Relaxed point defects in Cu2AsAgS4 (I-4)

Each is one defect in a periodic cell, named by the atoms that it adds and removes. Nearby atoms may have rearranged, and its site needn't be the most stable one. Unless it was free, the lattice is the bulk crystal's, which may come from another functional.

One S vacancy (Ag6As6Cu12S23, charge -2), loosely relaxed in r2SCAN:
47
Lattice="2.6764 -8.0291 -5.455 2.6764 8.0291 -5.455 8.0291 -2.6764 5.455" pbc="T T T"
Cu 5.246 -2.686 -8.218
Cu 5.276 2.488 -8.152
Ag 7.926 -0.061 -8.081
S 4.032 -3.914 -6.748
S 6.436 -1.449 -6.714
S 4.056 1.208 -6.738
As 5.343 -5.395 -5.592
Cu 7.935 -2.772 -5.517
Cu 2.678 -7.962 -5.416
Cu 2.66 -2.775 -5.412
Cu 2.728 2.529 -5.404
As 5.369 5.366 -5.422
As 5.385 0.011 -5.296
S 3.984 -6.58 -4.166
S 6.73 -4.199 -4.206
S 12.071 -4.079 -4.183
S 3.941 -1.344 -4.214
S 9.057 -1.087 -4.246
S 3.902 4.121 -4.199
Ag 10.431 -2.614 -2.863
Cu 8.095 -5.351 -2.789
Ag 5.348 -2.793 -2.677
Cu 2.796 -0.102 -2.717
Ag 5.176 2.99 -2.488
Cu 8.317 -0.163 -2.432
S 6.788 -6.579 -1.351
S 6.608 -1.088 -1.397
S 4.054 1.148 -1.353
S 9.403 -4.255 -1.308
S 3.808 -4.203 -1.261
S 6.911 4.169 -1.293
S 9.201 -9.392 -1.216
S 1.486 -1.266 -1.245
S 9.37 1.318 -1.192
Cu 5.709 -4.88 -0.375
As 8.177 -2.597 -0.202
As 7.989 -7.952 0.031
As 8.031 2.673 0.024
Cu 5.339 0.007 0.06
S 6.768 -3.743 1.231
S 9.44 -6.855 1.343
S 4.081 -1.393 1.333
S 6.669 1.401 1.281
S 9.52 -1.523 1.358
Ag 8.032 -5.292 2.679
Cu 5.436 -2.579 2.658
Ag 8.056 -0.119 2.73

One Ag vacancy (Ag5As6Cu12S24, charge -1), relaxed in r2SCAN:
47
Lattice="2.6764 -8.0291 -5.455 2.6764 8.0291 -5.455 8.0291 -2.6764 5.455" pbc="T T T"
Cu 5.423 -2.744 -8.225
Ag 8.007 -0.023 -8.184
S 4.141 -3.959 -6.749
S 6.546 -1.41 -6.712
S 4.147 1.379 -6.741
As 5.387 -5.356 -5.506
Cu 8.058 -2.75 -5.509
Cu 2.681 -2.67 -5.456
As 10.688 0.004 -5.459
Cu 2.682 8.024 -5.452
As 5.392 0.046 -5.422
Cu 7.97 2.635 -5.374
Cu 2.752 2.744 -5.391
As 5.328 5.347 -5.421
S 3.97 -6.558 -4.209
S 12.133 -4.175 -4.177
S 6.747 -4.148 -4.169
S 3.959 -1.189 -4.198
S 9.273 -1.223 -4.209
S 6.615 1.305 -4.06
S 4.138 4.056 -4.074
Ag 10.692 -2.697 -2.75
Cu 8.007 0.051 -2.778
Cu 2.7 -5.364 -2.716
Cu 8.025 -5.374 -2.724
Ag 5.328 -2.675 -2.734
Cu 2.759 0.048 -2.664
Ag 10.68 2.66 -2.737
Cu 7.949 5.306 -2.693
S 3.976 1.457 -1.383
S 6.717 3.9 -1.397
S 9.186 -9.45 -1.276
S 6.785 -6.625 -1.261
S 3.874 -4.06 -1.252
S 9.208 -4.071 -1.266
S 1.483 -1.272 -1.299
S 6.824 -1.263 -1.299
S 9.245 1.255 -1.242
Cu 5.297 0.061 -0.067
As 8.024 -2.642 0.006
As 8.003 2.71 -0.049
S 4.095 -1.44 1.246
S 9.442 -6.83 1.277
S 6.614 -3.869 1.276
S 9.472 -1.467 1.285
S 6.635 1.47 1.254
Ag 8.01 -0.027 2.718

One Cu vacancy (Ag6As6Cu11S24, charge -1), loosely relaxed in r2SCAN:
47
Lattice="2.6764 -8.0291 -5.455 2.6764 8.0291 -5.455 8.0291 -2.6764 5.455" pbc="T T T"
Cu 5.334 -2.704 -8.216
S 6.545 -1.404 -6.766
S 4.149 1.399 -6.786
S 4.153 -3.966 -6.74
Cu 2.683 -2.684 -5.452
Cu 8.056 -2.647 -5.476
As 5.363 0.015 -5.493
Cu 2.684 2.659 -5.456
As 5.372 -5.32 -5.42
Cu 8.027 2.682 -5.424
S 3.986 -6.51 -4.243
S 12.088 -4.192 -4.223
S 6.813 -4.096 -4.179
S 3.969 -1.198 -4.206
S 9.311 -1.182 -4.199
S 6.757 1.195 -4.163
S 3.973 4.135 -4.214
Ag 5.313 -8.023 -2.793
Cu 2.713 -5.336 -2.771
Ag 10.709 -2.711 -2.789
Cu 8.036 -5.355 -2.706
Ag 5.329 -2.691 -2.74
Cu 2.703 -0.028 -2.709
Cu 8.033 -0.014 -2.711
Ag 5.322 2.662 -2.731
Ag 10.701 2.672 -2.66
Cu 8.035 5.361 -2.686
S 6.761 -6.605 -1.289
S 3.909 -4.114 -1.261
S 9.234 -4.061 -1.264
S 1.517 -1.309 -1.254
S 6.813 -1.302 -1.271
S 3.875 1.286 -1.25
S 6.817 4.042 -1.283
S 9.186 -9.402 -1.211
S 9.204 1.262 -1.245
As 8.015 -7.996 -0.049
As 2.696 -2.67 -0.045
As 8.028 -2.674 0.021
Cu 5.343 -0.005 0.013
As 8.011 2.666 0.046
S 9.41 -6.794 1.278
S 6.638 -3.888 1.31
S 4.093 -1.491 1.279
S 9.447 -1.475 1.303
S 6.608 1.429 1.296
Ag 7.999 -0.052 2.766

One As vacancy (Ag6As5Cu12S24, charge -5), loosely relaxed in r2SCAN:
47
Lattice="2.6764 -8.0291 -5.455 2.6764 8.0291 -5.455 8.0291 -2.6764 5.455" pbc="T T T"
Cu 5.311 0.003 -10.792
Ag 7.971 -0.098 -8.27
Cu 5.559 -2.674 -8.134
Cu 5.272 2.708 -8.119
S 4.138 -3.913 -6.721
S 6.671 -1.426 -6.72
S 4.144 1.459 -6.712
As 5.318 -5.352 -5.452
Cu 8.057 -2.654 -5.547
As 10.575 0.024 -5.5
Cu 7.954 2.576 -5.46
Cu 2.744 2.659 -5.487
As 5.309 5.397 -5.452
Cu 2.646 -2.558 -5.342
S 6.735 -4.057 -4.221
S 3.916 -1.149 -4.226
S 6.854 1.147 -4.21
S 3.853 -6.541 -4.071
S 9.347 -1.399 -4.114
S 4.029 4.009 -4.118
S 12.184 -4.196 -4.045
Cu 7.997 -5.264 -2.799
Ag 5.238 -2.551 -2.787
Cu 2.649 -0.044 -2.791
Cu 8.116 -0.006 -2.826
Ag 5.468 2.451 -2.775
Cu 8.108 5.285 -2.694
Ag 10.863 -2.686 -2.586
S 6.69 -6.479 -1.447
S 1.264 -1.09 -1.35
S 9.189 -4.044 -1.265
S 6.83 -1.246 -1.34
S 3.882 1.225 -1.318
S 9.294 1.194 -1.265
S 6.813 4.041 -1.28
S 9.236 -9.462 -1.203
S 3.879 -4.055 -1.232
As 8.01 -2.609 0.034
Cu 5.365 -0.009 -0.031
As 8.099 2.675 -0.018
S 9.431 -6.798 1.186
S 6.56 -3.969 1.206
S 6.621 1.498 1.247
S 4.2 -1.477 1.304
S 9.471 -1.333 1.312
Ag 8.032 -5.378 2.696
Ag 7.976 0.035 2.775

One As vacancy (Ag6As5Cu12S24, charge -6, atomic moments summing to 0.8 μB), loosely relaxed in r2SCAN:
47
Lattice="2.6764 -8.0291 -5.455 2.6764 8.0291 -5.455 8.0291 -2.6764 5.455" pbc="T T T"
Ag 7.965 -0.086 -8.211
Cu 5.531 -2.644 -8.119
Cu 5.305 2.713 -8.135
S 4.146 -3.926 -6.746
S 6.624 -1.4 -6.69
S 4.142 1.483 -6.732
As 5.33 -5.367 -5.456
Cu 8.03 -2.629 -5.534
As 10.614 -0.004 -5.526
Cu 2.792 2.701 -5.481
Cu 2.65 -2.571 -5.367
Cu 8 2.484 -5.376
Cu 13.302 -2.663 -5.319
S 6.744 -4.052 -4.218
S 3.885 -1.168 -4.199
S 6.8 1.113 -4.173
S 4.053 4.129 -4.166
S 3.866 -6.567 -4.085
S 9.337 -1.347 -4.124
S 12.152 -4.175 -4.039
Cu 7.995 -5.288 -2.807
Ag 5.199 -2.582 -2.768
Cu 2.639 -0.026 -2.76
Cu 8.1 0.02 -2.779
Ag 5.43 2.526 -2.816
Cu 8.07 5.292 -2.718
Ag 10.816 -2.674 -2.559
S 6.715 -6.503 -1.408
S 1.185 -1.047 -1.358
S 4.039 -4.215 -1.255
S 9.183 -4.068 -1.262
S 6.847 -1.272 -1.343
S 3.915 1.233 -1.331
S 6.782 4.068 -1.28
S 9.273 -9.506 -1.239
S 9.29 1.222 -1.238
As 2.705 -2.647 -0.154
Cu 5.366 -0.043 -0.037
As 8.074 2.697 -0.016
As 8.021 -2.62 0.068
S 9.448 -6.802 1.189
S 6.547 -3.99 1.225
S 6.61 1.479 1.241
S 4.165 -1.457 1.3
S 9.521 -1.283 1.305
Ag 8.041 -5.393 2.687
Ag 7.975 0.015 2.758

One interstitial S atom (Ag6As6Cu12S25, charge -2), loosely relaxed in r2SCAN:
49
Lattice="2.6764 -8.0291 -5.455 2.6764 8.0291 -5.455 8.0291 -2.6764 5.455" pbc="T T T"
Cu 5.298 -2.654 -8.225
Ag 8.066 -0.035 -8.166
S 4.083 -3.884 -6.798
S 6.609 -1.479 -6.751
S 4.26 1.383 -6.703
Cu 8.046 -2.795 -5.581
Cu 2.808 -7.844 -5.476
As 5.407 -5.283 -5.482
As 5.436 -0.055 -5.489
Cu 2.723 2.546 -5.542
As 10.688 -0.024 -5.425
As 5.302 5.35 -5.422
Cu 7.906 2.737 -5.319
As 10.251 -4.794 -4.9
S 9.345 -1.387 -4.273
S 4.063 -6.493 -4.151
S 6.862 -4.171 -4.161
S 12.297 -3.873 -4.161
S 4.007 -1.261 -4.221
S 3.811 4.108 -4.236
S 6.756 1.14 -4.109
S 8.944 -6.95 -3.657
Cu 8.09 -0.173 -2.881
Ag 5.406 -2.736 -2.771
Ag 5.247 2.667 -2.832
Cu 2.724 -5.332 -2.726
Cu 2.896 -0.001 -2.711
Ag 10.74 -2.672 -2.591
Cu 7.855 -5.395 -2.514
S 9.578 1.039 -1.667
S 6.814 4.074 -1.49
S 9.211 -4.117 -1.272
S 3.875 -4.042 -1.256
S 6.803 -1.266 -1.333
S 1.555 -1.191 -1.27
S 9.178 -9.5 -1.221
S 3.984 1.269 -1.195
S 6.653 -6.655 -1.075
Cu 10.686 -5.367 -0.022
As 8.038 -2.664 -0.003
S 8.379 1.212 0.027
Cu 5.455 -0.027 0.071
S 4.061 -1.426 1.203
S 9.459 -6.825 1.286
S 6.615 -3.849 1.292
S 9.528 -1.56 1.304
Cu 5.33 -2.594 2.645
Ag 8.153 -5.16 2.706
Ag 8.136 -0.203 2.849

One interstitial S atom (Ag6As6Cu12S25, charge -1, atomic moments summing to 0.8 μB), relaxed in r2SCAN:
49
Lattice="2.6764 -8.0291 -5.455 2.6764 8.0291 -5.455 8.0291 -2.6764 5.455" pbc="T T T"
Cu 5.283 -2.656 -8.219
Ag 8.035 -0.041 -8.178
S 4.133 -3.955 -6.791
S 6.599 -1.474 -6.737
S 4.278 1.356 -6.712
Cu 8.068 -2.768 -5.57
Cu 2.793 -7.857 -5.462
As 5.433 -5.283 -5.479
Cu 2.691 -2.7 -5.479
As 5.449 -0.063 -5.462
Cu 2.771 2.524 -5.535
As 10.688 -0.015 -5.424
As 5.298 5.337 -5.425
Cu 7.926 2.732 -5.302
As 10.288 -4.786 -4.919
S 9.361 -1.382 -4.263
S 4.071 -6.482 -4.184
S 6.86 -4.145 -4.168
S 12.292 -3.877 -4.155
S 4.004 -1.258 -4.209
S 3.829 4.118 -4.23
S 6.771 1.136 -4.086
S 8.934 -6.881 -3.706
Cu 8.098 -0.192 -2.842
Ag 5.275 2.683 -2.831
Cu 2.728 -5.346 -2.734
Ag 5.378 -2.749 -2.739
Cu 2.828 -0.013 -2.73
Ag 10.726 -2.68 -2.587
Cu 7.827 -5.396 -2.501
S 9.595 1.041 -1.659
S 6.825 4.075 -1.451
S 9.193 -4.115 -1.26
S 6.816 -1.284 -1.307
S 1.544 -1.203 -1.263
S 3.947 1.283 -1.251
S 9.183 -9.475 -1.234
S 3.869 -4.065 -1.239
S 6.642 -6.675 -1.081
As 8.04 -2.666 -0.001
Cu 5.405 0.012 0.05
S 8.397 1.224 0.012
S 4.039 -1.445 1.203
S 9.466 -6.842 1.278
S 6.625 -3.833 1.288
S 9.507 -1.535 1.281
Ag 8.166 -5.161 2.673
Cu 5.324 -2.589 2.658
Ag 8.089 -0.171 2.809

One interstitial Ag atom (Ag7As6Cu12S24, charge +1), loosely relaxed in r2SCAN:
49
Lattice="2.6764 -8.0291 -5.455 2.6764 8.0291 -5.455 8.0291 -2.6764 5.455" pbc="T T T"
Cu 5.324 -2.561 -8.223
S 4.39 1.319 -6.85
S 4.151 -3.855 -6.741
S 6.641 -1.419 -6.725
As 5.349 -5.272 -5.479
As 5.482 -0.046 -5.468
Cu 8.033 -2.61 -5.403
Cu 8.003 2.68 -5.449
S 3.967 -6.485 -4.209
S 6.747 -4.094 -4.181
S 12.101 -4.023 -4.213
S 3.965 -1.19 -4.212
S 9.372 -1.213 -4.155
S 6.81 1.191 -4.184
S 4.299 4.36 -3.91
Ag 5.324 -7.996 -2.767
Cu 2.762 -5.175 -2.811
Cu 8.035 -0.072 -2.752
Cu 7.986 -5.347 -2.747
Ag 5.301 -2.688 -2.727
Cu 2.696 -0.049 -2.726
Ag 10.674 -2.699 -2.601
Ag 5.457 2.509 -2.645
S 9.023 1.483 -1.374
S 9.248 -9.322 -1.3
S 6.784 -6.612 -1.29
S 9.146 -4.086 -1.253
S 1.442 -1.258 -1.265
S 6.779 -1.25 -1.311
S 3.813 1.32 -1.304
S 6.728 4.235 -1.332
S 3.863 -4.031 -1.23
Cu 10.733 -1.489 -0.102
Cu 5.356 0.107 -0.062
As 7.919 2.883 -0.066
Cu 10.713 -10.606 -0.022
As 8.014 -7.974 -0.008
Cu 10.681 -5.326 0.019
As 7.834 -2.732 -0.021
As 2.753 -2.536 0.024
Ag 10.184 0.867 0.724
S 4.159 -1.305 1.247
S 6.589 1.569 1.195
S 9.394 -6.755 1.284
S 6.501 -3.9 1.3
S 9.201 -1.608 1.407
Ag 8.012 -5.311 2.725
Cu 5.343 -2.548 2.737
Ag 7.969 0.247 2.728

One interstitial Cu atom (Ag6As6Cu13S24, charge +1), relaxed in r2SCAN:
49
Lattice="2.6764 -8.0291 -5.455 2.6764 8.0291 -5.455 8.0291 -2.6764 5.455" pbc="T T T"
Cu 5.369 -2.667 -8.209
Ag 7.913 -0.045 -8.228
Cu 5.38 2.648 -8.17
S 4.141 1.378 -6.758
S 4.161 -3.932 -6.733
S 6.543 -1.413 -6.706
As 5.377 -5.321 -5.474
As 5.352 0.017 -5.457
As 5.293 5.345 -5.508
Cu 2.678 -2.662 -5.447
Cu 8.027 -2.678 -5.441
Cu 7.966 2.741 -5.424
As 10.689 0.02 -5.306
S 3.957 -6.533 -4.218
S 6.772 -4.144 -4.164
S 12.155 -4.1 -4.217
S 3.969 -1.208 -4.189
S 6.778 1.213 -4.187
S 3.939 4.13 -4.21
S 9.291 -1.245 -4.121
Cu 8.011 -8.028 -2.816
Ag 5.345 2.669 -2.754
Ag 10.652 2.652 -2.772
Cu 8.031 -5.368 -2.709
Ag 10.696 -2.76 -2.71
Ag 5.335 -2.694 -2.737
Cu 2.707 -0.016 -2.717
Cu 8.01 -0.013 -2.707
Cu 8.042 5.349 -2.715
S 6.8 -6.659 -1.254
S 3.85 -4.064 -1.291
S 1.442 -1.297 -1.346
S 6.794 -1.284 -1.28
S 3.88 1.29 -1.281
S 9.234 1.268 -1.281
S 6.811 4.081 -1.297
S 9.206 -9.379 -1.233
S 9.208 -4.089 -1.242
As 8.021 -2.649 -0.008
Cu 0.083 0.004 -0.018
Cu 5.345 0.041 0.031
Cu 10.703 -0.016 -0.002
As 8.081 2.729 -0.049
S 9.475 -6.808 1.324
S 6.627 -3.874 1.259
S 4.092 -1.471 1.272
S 9.458 -1.488 1.275
S 6.662 1.487 1.274
Ag 8.117 -0.003 2.718

One interstitial As atom (Ag6As7Cu12S24, charge +3), loosely relaxed in r2SCAN:
49
Lattice="2.6764 -8.0291 -5.455 2.6764 8.0291 -5.455 8.0291 -2.6764 5.455" pbc="T T T"
Cu 5.319 -2.606 -8.293
Cu 5.398 2.618 -8.177
Ag 8.084 -0.091 -8.009
S 4.132 1.369 -6.756
S 4.253 -4.043 -6.679
S 6.505 -1.444 -6.693
Cu 8.034 -2.694 -5.451
As 5.335 0.005 -5.456
Cu 2.698 2.7 -5.501
Cu 2.7 -2.673 -5.446
As 5.513 -5.476 -5.287
S 12.219 -4.031 -4.409
S 3.953 -1.207 -4.153
S 9.314 -1.195 -4.23
S 6.758 1.192 -4.206
S 3.944 4.139 -4.212
S 4.066 -6.639 -4.068
S 6.886 -4.193 -4.096
Ag 10.756 -2.643 -2.863
Cu 8.259 -5.48 -2.772
Ag 5.338 -2.757 -2.779
Cu 8.011 -0.042 -2.771
Ag 5.279 2.607 -2.804
Cu 2.652 -0.006 -2.702
Cu 7.951 5.402 -2.684
As 10.816 -5.285 -2.508
S 9.251 1.228 -1.382
S 6.738 4.043 -1.362
S 9.232 -9.412 -1.278
S 6.896 -6.598 -1.266
S 3.869 -4.08 -1.264
S 1.433 -1.331 -1.33
S 6.794 -1.286 -1.321
S 3.901 1.231 -1.255
S 9.185 -3.971 -1.211
As 8.014 2.647 -0.235
Cu 5.243 -0.191 -0.113
Cu 0.161 0.155 -0.112
As 8.067 -7.991 0.01
Cu 5.354 -5.344 0.006
As 2.661 -2.688 -0.028
As 7.92 -2.546 0.127
S 6.602 1.284 1.052
S 9.502 -6.842 1.3
S 6.544 -3.834 1.307
S 4.038 -1.453 1.305
S 9.474 -1.412 1.279
Ag 7.984 -5.362 2.597
Ag 8.029 -0.015 2.714

S in place of one Ag atom (Ag5As6Cu12S25, charge +1), loosely relaxed in r2SCAN:
48
Lattice="2.6764 -8.0291 -5.455 2.6764 8.0291 -5.455 8.0291 -2.6764 5.455" pbc="T T T"
Cu 5.342 -2.724 -8.263
Ag 7.92 0.038 -8.214
Cu 5.255 2.768 -8.156
S 4.05 -3.898 -6.777
S 6.532 -1.449 -6.799
S 4.131 1.389 -6.772
Cu 7.984 -2.683 -5.484
As 5.403 0.022 -5.543
As 10.654 0.019 -5.485
As 5.179 -5.261 -5.42
Cu 2.742 2.74 -5.439
S 4.032 -1.221 -4.25
S 6.822 1.215 -4.332
S 6.698 -4.139 -4.192
S 12.127 -4.141 -4.22
S 9.3 -1.24 -4.219
S 4.06 4.167 -4.202
S 3.839 -6.502 -4.14
Cu 7.986 -5.351 -2.763
Ag 10.697 -2.7 -2.754
Cu 2.844 0.036 -2.766
Cu 8.057 0.027 -2.806
Ag 5.384 -2.617 -2.697
Cu 7.949 5.257 -2.715
S 5.269 2.204 -2.148
S 9.148 -9.495 -1.272
S 6.789 -6.63 -1.344
S 9.209 -4.067 -1.298
S 3.843 -3.989 -1.312
S 6.922 -1.273 -1.291
S 1.532 -1.126 -1.324
S 9.276 1.276 -1.314
S 6.756 4.024 -1.264
S 4.057 1.1 -1.106
Cu 5.346 -5.289 -0.087
Cu 10.708 -10.659 -0.017
Cu 10.652 -5.279 -0.017
As 8.088 -2.654 0.01
As 2.658 -2.608 -0.021
As 8.084 2.626 0.007
Cu 5.561 -0.177 0.19
S 9.389 -6.78 1.241
S 6.635 -3.865 1.231
S 4.047 -1.456 1.326
S 9.503 -1.415 1.285
S 6.67 1.472 1.323
Ag 8.056 -5.255 2.752
Ag 7.994 -0.107 2.784

S in place of one Cu atom (Ag6As6Cu11S25, charge +1), loosely relaxed in r2SCAN:
48
Lattice="2.6764 -8.0291 -5.455 2.6764 8.0291 -5.455 8.0291 -2.6764 5.455" pbc="T T T"
Cu 5.379 -2.538 -8.163
S 4.184 -3.895 -6.815
S 6.599 -1.33 -6.673
S 4.226 1.358 -6.437
As 10.478 -0.083 -5.654
Cu 2.892 -2.413 -5.6
As 5.498 -5.188 -5.543
Cu 8.08 -2.588 -5.438
Cu 7.998 2.649 -5.358
As 5.406 -0.017 -5.279
Cu 2.696 2.682 -5.294
As 5.366 5.366 -5.338
S 3.725 -6.6 -4.644
S 12.064 -4.096 -4.155
S 6.813 -4.016 -4.157
S 9.42 -1.304 -4.098
S 3.961 4.191 -4.06
S 4.077 -1.305 -4.014
S 6.837 1.159 -4.028
S 2.478 -5.42 -3.525
Ag 5.044 -7.821 -2.874
Cu 7.995 -5.307 -2.753
Ag 10.791 2.482 -2.813
Cu 7.979 5.315 -2.776
Cu 2.725 -0.071 -2.694
Cu 8.146 -0.105 -2.678
Ag 5.344 2.623 -2.704
Ag 5.377 -2.845 -2.458
Ag 10.851 -2.701 -2.474
S 9.15 -9.408 -1.392
S 6.667 -6.554 -1.38
S 1.487 -1.389 -1.317
S 6.815 4.047 -1.272
S 9.181 -4.052 -1.242
S 6.844 -1.272 -1.186
S 3.879 1.249 -1.237
S 9.294 1.238 -1.209
S 3.809 -4.087 -1.044
Cu 10.536 5.105 -0.238
As 8.04 2.673 -0.001
As 8.026 -2.658 0.093
Cu 5.357 0.018 0.07
S 9.465 -6.74 0.792
S 6.661 -3.943 1.341
S 6.644 1.493 1.298
S 9.472 -1.509 1.371
S 4.002 -1.35 1.377
Ag 8.05 0.013 2.711

S in place of one As atom (Ag6As5Cu12S25, charge +1), loosely relaxed in r2SCAN:
48
Lattice="2.6764 -8.0291 -5.455 2.6764 8.0291 -5.455 8.0291 -2.6764 5.455" pbc="T T T"
Cu 5.381 -2.666 -8.165
Ag 7.962 -0.076 -8.173
Cu 5.358 2.649 -8.163
S 4.137 -3.971 -6.74
S 6.493 -1.393 -6.679
S 4.187 1.378 -6.697
As 5.36 -5.331 -5.453
Cu 8.038 -2.629 -5.47
S 5.325 0.008 -5.463
Cu 2.676 -2.666 -5.447
Cu 2.678 2.682 -5.444
Cu 8.025 2.658 -5.447
S 3.973 -6.566 -4.192
S 6.76 -4.124 -4.174
S 12.115 -4.124 -4.179
S 3.969 -1.19 -4.227
S 9.332 -1.202 -4.173
S 6.791 1.19 -4.193
S 3.967 4.166 -4.186
Ag 5.352 2.615 -2.795
Cu 8.025 -5.357 -2.719
Ag 5.293 -2.688 -2.747
Ag 10.717 -2.667 -2.694
Cu 2.723 -0.03 -2.738
Cu 8.011 0.018 -2.721
Ag 10.688 2.661 -2.741
Cu 8.047 5.338 -2.712
S 9.236 -9.43 -1.273
S 6.814 -6.667 -1.304
S 3.87 -4.074 -1.261
S 9.216 -4.073 -1.269
S 1.471 -1.285 -1.307
S 6.805 -1.293 -1.285
S 3.875 1.295 -1.263
S 9.212 1.293 -1.261
S 6.786 4.065 -1.311
As 8.04 -8.021 -0.016
As 8.02 -2.667 -0.006
As 2.688 -2.639 -0.007
Cu 0.016 0.005 -0.009
Cu 5.344 0.014 0.007
As 8.009 2.71 0.009
S 9.445 -6.831 1.296
S 6.631 -3.89 1.268
S 4.093 -1.46 1.289
S 9.442 -1.478 1.277
S 6.626 1.476 1.269
Ag 8.014 -0.013 2.701

Ag in place of one S atom (Ag7As6Cu12S23, charge +1), loosely relaxed in r2SCAN:
48
Lattice="2.6764 -8.0291 -5.455 2.6764 8.0291 -5.455 8.0291 -2.6764 5.455" pbc="T T T"
Cu 5.377 -0.003 -10.875
Cu 5.25 -2.755 -8.256
Ag 7.952 -0.174 -8.171
Cu 5.3 2.521 -8.222
S 4.123 -4.05 -6.774
S 6.426 -1.462 -6.765
S 4.069 1.232 -6.807
Cu 7.913 -2.754 -5.572
As 5.369 -5.388 -5.493
Cu 2.739 -2.665 -5.475
Cu 2.736 2.593 -5.508
As 5.396 0.03 -5.425
As 5.366 5.342 -5.443
S 9.077 -1.095 -4.326
Ag 7.395 1.285 -4.253
S 4.008 -6.617 -4.186
S 6.73 -4.147 -4.207
S 12.049 -4.139 -4.184
S 3.985 -1.248 -4.203
S 3.942 4.075 -4.228
Ag 10.465 -2.649 -2.911
Cu 7.963 -5.342 -2.74
Ag 5.269 -2.753 -2.678
Cu 2.712 -0.055 -2.74
Ag 5.324 2.727 -2.707
Cu 8.439 -0.31 -2.401
S 6.721 -6.64 -1.331
S 3.792 -4.2 -1.273
S 9.256 -4.111 -1.28
S 6.824 -1.366 -1.266
S 1.484 -1.307 -1.253
S 3.919 1.22 -1.32
S 6.844 4.073 -1.328
S 9.181 -9.43 -1.195
S 9.324 1.334 -1.247
Cu 5.726 -4.847 -0.41
As 8.032 -7.947 0.003
As 8.15 -2.658 0.013
Cu 5.373 -0.006 -0.013
As 7.996 2.661 0.019
S 9.51 -6.838 1.245
S 6.733 -3.815 1.3
S 4.117 -1.47 1.259
S 9.497 -1.452 1.32
S 6.597 1.442 1.29
Ag 8.112 -5.388 2.666
Cu 5.375 -2.635 2.717
Ag 7.947 -0.09 2.719

Ag in place of one S atom (Ag7As6Cu12S23, charge -1), loosely relaxed in r2SCAN:
48
Lattice="2.6764 -8.0291 -5.455 2.6764 8.0291 -5.455 8.0291 -2.6764 5.455" pbc="T T T"
Ag 7.972 -0.211 -8.362
Cu 5.257 2.535 -8.303
Cu 5.328 -2.714 -8.238
S 4.138 -4.013 -6.79
S 6.497 -1.411 -6.77
S 4.119 1.306 -6.778
As 5.39 -5.353 -5.507
As 5.397 0.024 -5.405
Cu 2.838 2.644 -5.421
Cu 7.865 -2.592 -5.345
S 3.966 -6.601 -4.261
S 3.992 -1.277 -4.225
S 9.046 -0.972 -4.185
S 4.067 4.137 -4.179
S 6.678 -4.107 -4.137
S 12.083 -4.051 -4.091
Ag 7.232 1.246 -4.121
S 8.437 3.363 -3.891
Ag 10.469 -2.53 -2.85
Cu 2.746 -0.049 -2.767
Cu 8.026 -5.197 -2.688
Ag 5.439 -2.537 -2.563
Ag 5.412 2.796 -2.632
Cu 7.845 5.207 -2.642
Cu 8.601 -0.178 -2.191
S 6.73 -6.648 -1.541
S 3.743 -4.049 -1.501
S 1.4 -1.252 -1.4
S 9.099 -9.485 -1.296
S 3.968 1.233 -1.302
S 9.255 -3.983 -1.234
S 6.968 -1.244 -1.161
S 9.492 1.464 -1.075
S 6.741 4.092 -0.978
Cu 5.528 -5.032 -0.599
As 7.956 -7.943 -0.097
Cu 10.729 -5.317 -0.081
As 2.691 -2.624 -0.086
Cu 5.5 0.122 0.011
As 8.054 2.692 0.143
As 8.035 -2.744 0.279
S 9.447 -6.839 1.156
S 4.213 -1.527 1.188
S 9.572 -1.406 1.29
S 6.661 1.495 1.418
Ag 8.013 -5.209 2.408
Ag 7.996 -0.187 2.739
Cu 8.012 -2.661 5.393

Ag in place of one S atom (Ag7As6Cu12S23, charge -3), relaxed in r2SCAN:
48
Lattice="2.6764 -8.0291 -5.455 2.6764 8.0291 -5.455 8.0291 -2.6764 5.455" pbc="T T T"
Cu 5.418 -0.131 -10.772
Cu 5.233 2.55 -8.265
Cu 5.33 -2.769 -8.243
Ag 8.065 0.022 -8.087
S 4.069 -3.96 -6.772
S 6.46 -1.423 -6.792
S 4.087 1.301 -6.756
As 5.332 -5.391 -5.541
Cu 7.904 -2.694 -5.53
As 5.367 0 -5.388
Cu 2.756 2.553 -5.371
As 5.283 5.419 -5.417
Ag 7.604 1.115 -4.458
S 9.13 -1.182 -4.259
S 3.953 -6.607 -4.161
S 6.664 -4.094 -4.235
S 3.916 -1.331 -4.248
S 12.044 -4.151 -4.117
S 4.017 4.041 -4.117
S 9.126 -6.598 -3.968
Ag 5.696 2.515 -2.915
Ag 10.497 -2.66 -2.785
Cu 7.83 -5.274 -2.671
Cu 2.775 -0.075 -2.729
Ag 5.338 -2.653 -2.641
Cu 8.492 -0.243 -2.37
S 4.076 1.236 -1.445
S 3.66 -4.021 -1.33
S 1.422 -1.25 -1.265
S 6.804 -1.191 -1.251
S 6.727 4.154 -1.323
S 9.449 -9.632 -1.175
S 6.367 -6.246 -1.186
S 9.227 -4.18 -1.249
S 9.521 1.269 -1.202
As 8.003 -8.064 -0.295
Cu 5.399 -4.564 -0.196
Cu 10.643 -5.461 -0.015
As 8.113 -2.632 0.017
Cu 5.34 0.079 0.038
As 7.949 2.633 0.026
S 9.352 -6.923 1.195
S 4.1 -1.37 1.301
S 6.648 -3.704 1.387
S 9.514 -1.453 1.388
Ag 8.03 -5.366 2.573
Ag 7.944 -0.065 2.732
Cu 5.294 -2.497 2.847
